Computed properties of LaFe2SiP (I4mm)

LaFe2SiP was derived from CaFe2SiP (I4mm; itself a constructed crystal) by replacing Ca by Cd, then replacing Cd by La.

The geometry is from r2SCAN (our DFT code, 500 eV cutoff) under symmetry constraints. Values from the hybrid HSE06 (our DFT code) and PBEsol (our DFT code) follow a separate relaxation.

Computing times, on virtual CPUs of a shared AMD EPYC server
Method | k-points | One run
r2SCAN (our DFT code) | 11×11×11 | 63 s on 1 CPU
r2SCAN (VASP) | 11×11×11 | not given
PBEsol (our DFT code) | 11×11×11 | 48 s on 1 CPU
r2SCAN+rVV10 (our DFT code) | 11×11×11 | 65 s on 1 CPU
HSE06 (our DFT code) | 9×9×9 | 2.4 min on 6 CPUs
HISS (our DFT code) | 9×9×9 | 61 s on 6 CPUs
RPA@r2SCAN (VASP) | n/a | not given
PBEsol+DMFT (w2dynamics) | 12×12×12 | not given
One run is the wall time to compute the 5-atom cell from scratch, at fixed geometry with those k-points, plus any analysis of its bands, orbitals and charges, which differs between methods. The RPA's time for a cell covers about twenty starts of its program, on the primitive cell and several k-meshes, which count as one run. DMFT's k-points and times are for primitive cells, which can have fewer atoms, and one run covers its bands and all the iterations of its loop.

The properties listed below are for a state with no moment on Fe. The formation energy's elemental references include orthorhombic P. HSE06 tends to make a metal's bands too wide and its moments too large, so a GGA is often nearer to measurement. The density of states is a broadened average over interpolated bands, and can be 20% or more from the value at the Fermi level itself.

The crystal is tetragonal (I4mm). Its primitive cell in POSCAR format:
LaFe2SiP
1.0
0 -3.9308 0
-3.9308 0 0
1.9654 -1.9654 -5.1291
Si P La Fe
1 1 1 2
Direct
0.35 0.65 0.3
0.6486 0.3514 0.7028
0.0018 0.9982 0.9965
0.7445 0.7555 0.5111
0.2445 0.2555 0.5111

At 0 K, r2SCAN finds no imaginary vibration at the zone centre. The RPA's numerical error is about 5 meV per atom in a crystal with a clear gap and 15 in one without, or at times three times that, so it doesn't resolve smaller differences. Its formation energies count from magnetic elements whose own energies can be 0.1 to 0.2 eV per atom off. In RPA@r2SCAN (VASP), at the r2SCAN geometry, this crystal's formation energy from the elements is −0.736 eV/atom.

Property | r2SCAN | HSE06 | PBEsol
Formation energy (eV/atom) | −0.657 | −0.371 | −0.903
Volume per atom (Å³) | 15.85 | 15.49 | 15.28
Bulk modulus (GPa) | n/a | 128 | 131
Density of states at E_F (states/eV per atom) | 0.53 | 0.38 | 0.59
Shear modulus (GPa) | n/a | 101 | 91
Debye temperature from elasticity (K) | n/a | 513 | 488

It has no band gap in r2SCAN. It has none in HSE06 or HISS either. The machine-learned potential SevenNet-l3i5 disagrees on the shear modulus, giving 54 GPa. VdW-DF2 in the program VASP disagrees on the volume per atom, giving 17.31 Å³. Dynamical mean-field theory (PBEsol+DMFT in w2dynamics; U = 6.6 eV and J = 0.82 eV on Fe d; a static U of 2 eV on P p; no 4f states) describes the paramagnet at 600 K. Such results depend on U and J, and some true Mott insulators stay metals. The paramagnet is a Fermi liquid. It has a mass enhancement of 1.3 and no large unscreened d moment.